Relaxed crystal structures

NaMgPS4 (I-4), relaxed in r2SCAN+rVV10:
{"group": "I-4", "cell": {"a": 6.382, "c": 8.656}, "sites": [["Na", "2a", 0, 0, 0], ["Mg", "2b", 0, 0, 0.5], ["P", "2c", 0, 0.5, 0.25], ["S", "8g", 0.1801, 0.2873, 0.3679]]}

NaLiMgS2 (P3m1), relaxed in r2SCAN+rVV10:
{"group": "P3m1", "cell": {"a": 4.045, "c": 6.773}, "sites": [["Na", "1a", 0, 0, 0], ["S", "1b", "1/3", "2/3", 0.2386], ["S", "1c", "2/3", "1/3", 0.714], ["Mg", "1b", "1/3", "2/3", 0.5943], ["Li", "1c", "2/3", "1/3", 0.312]]}

NaLiBeS2 (P3m1), relaxed in r2SCAN+rVV10:
{"group": "P3m1", "cell": {"a": 3.765, "c": 6.535}, "sites": [["Na", "1a", 0, 0, 0], ["S", "1b", "1/3", "2/3", 0.2684], ["S", "1c", "2/3", "1/3", 0.7042], ["Be", "1b", "1/3", "2/3", 0.5842], ["Li", "1c", "2/3", "1/3", 0.3471]]}

NaLi5S3 (Imm2), relaxed in r2SCAN+rVV10:
{"group": "Imm2", "cell": {"a": 4.113, "b": 12.43, "c": 5.849}, "sites": [["Na", "2b", 0, 0.5, 0.25], ["Li", "2b", 0, 0.5, 0.7537], ["Li", "4d", 0, 0.1671, 0.245], ["Li", "4d", 0, 0.1715, 0.7416], ["S", "2a", 0, 0, 0.0258], ["S", "4d", 0, 0.3262, 0.9883]]}

NaMg2AlS4 (I-4), relaxed in r2SCAN+rVV10:
{"group": "I-4", "cell": {"a": 5.617, "c": 11.459}, "sites": [["Na", "2a", 0, 0, 0], ["Mg", "2b", 0, 0, 0.5], ["Al", "2c", 0, 0.5, 0.25], ["Mg", "2d", 0, 0.5, 0.75], ["S", "8g", 0.2499, 0.2812, 0.1375]]}

NaLiMg3S4 (P3m1), relaxed in r2SCAN+rVV10:
{"group": "P3m1", "cell": {"a": 3.997, "c": 13.481}, "sites": [["Na", "1a", 0, 0, 0], ["S", "1b", "1/3", "2/3", 0.1347], ["Mg", "1c", "2/3", "1/3", 0.2021], ["S", "1c", "2/3", "1/3", 0.3793], ["Li", "1b", "1/3", "2/3", 0.377], ["Mg", "1c", "2/3", "1/3", 0.5575], ["S", "1b", "1/3", "2/3", 0.6167], ["Mg", "1b", "1/3", "2/3", 0.7974], ["S", "1c", "2/3", "1/3", 0.8645]]}

NaLiSrS2 (P3m1), relaxed in r2SCAN+rVV10:
{"group": "P3m1", "cell": {"a": 4.283, "c": 7.098}, "sites": [["Sr", "1a", 0, 0, 0], ["S", "1b", "1/3", "2/3", 0.2448], ["S", "1c", "2/3", "1/3", 0.7579], ["Na", "1b", "1/3", "2/3", 0.62], ["Li", "1c", "2/3", "1/3", 0.3674]]}

KNaBa2S3 (R3m), relaxed in r2SCAN+rVV10:
{"group": "R3m", "cell": {"a": 4.607, "c": 35.369}, "sites": [["S", "3a", 0, 0, 0], ["Ba", "3a", 0, 0, 0.3871], ["Ba", "3a", 0, 0, 0.618], ["S", "3a", 0, 0, 0.2313], ["S", "3a", 0, 0, 0.7692], ["K", "3a", 0, 0, 0.1424], ["Na", "3a", 0, 0, 0.8741]]}

NaLi3Sr2S4 (P3m1), relaxed in r2SCAN+rVV10:
{"group": "P3m1", "cell": {"a": 4.208, "c": 13.95}, "sites": [["Sr", "1a", 0, 0, 0], ["S", "1b", "1/3", "2/3", 0.1267], ["Li", "1c", "2/3", "1/3", 0.1887], ["Na", "1b", "1/3", "2/3", 0.3182], ["S", "1c", "2/3", "1/3", 0.3906], ["Sr", "1a", 0, 0, 0.5157], ["S", "1b", "1/3", "2/3", 0.6425], ["Li", "1c", "2/3", "1/3", 0.7002], ["Li", "1b", "1/3", "2/3", 0.8155], ["S", "1c", "2/3", "1/3", 0.8754]]}

Na2BeS2 (Ibam), relaxed in r2SCAN+rVV10:
{"group": "Ibam", "cell": {"a": 5.931, "b": 11.124, "c": 5.477}, "sites": [["Be", "4a", 0, 0, 0.25], ["Na", "8j", 0.1671, 0.3554, 0], ["S", "8j", 0.1936, 0.1053, 0]]}

NaLi3Sr2S4 (P4/nmm), relaxed in r2SCAN+rVV10:
{"group": "P4/nmm", "origin": 2, "cell": {"a": 4.168, "c": 23.96}, "sites": [["Li", "2a", 0.75, 0.25, 0], ["Li", "4f", 0.75, 0.25, 0.1154], ["S", "2c", 0.25, 0.25, 0.0582], ["S", "2c", 0.25, 0.25, 0.8271], ["Na", "2c", 0.25, 0.25, 0.2027], ["S", "2c", 0.25, 0.25, 0.3129], ["Sr", "2c", 0.25, 0.25, 0.6911], ["Sr", "2c", 0.25, 0.25, 0.4375], ["S", "2c", 0.25, 0.25, 0.564]]}
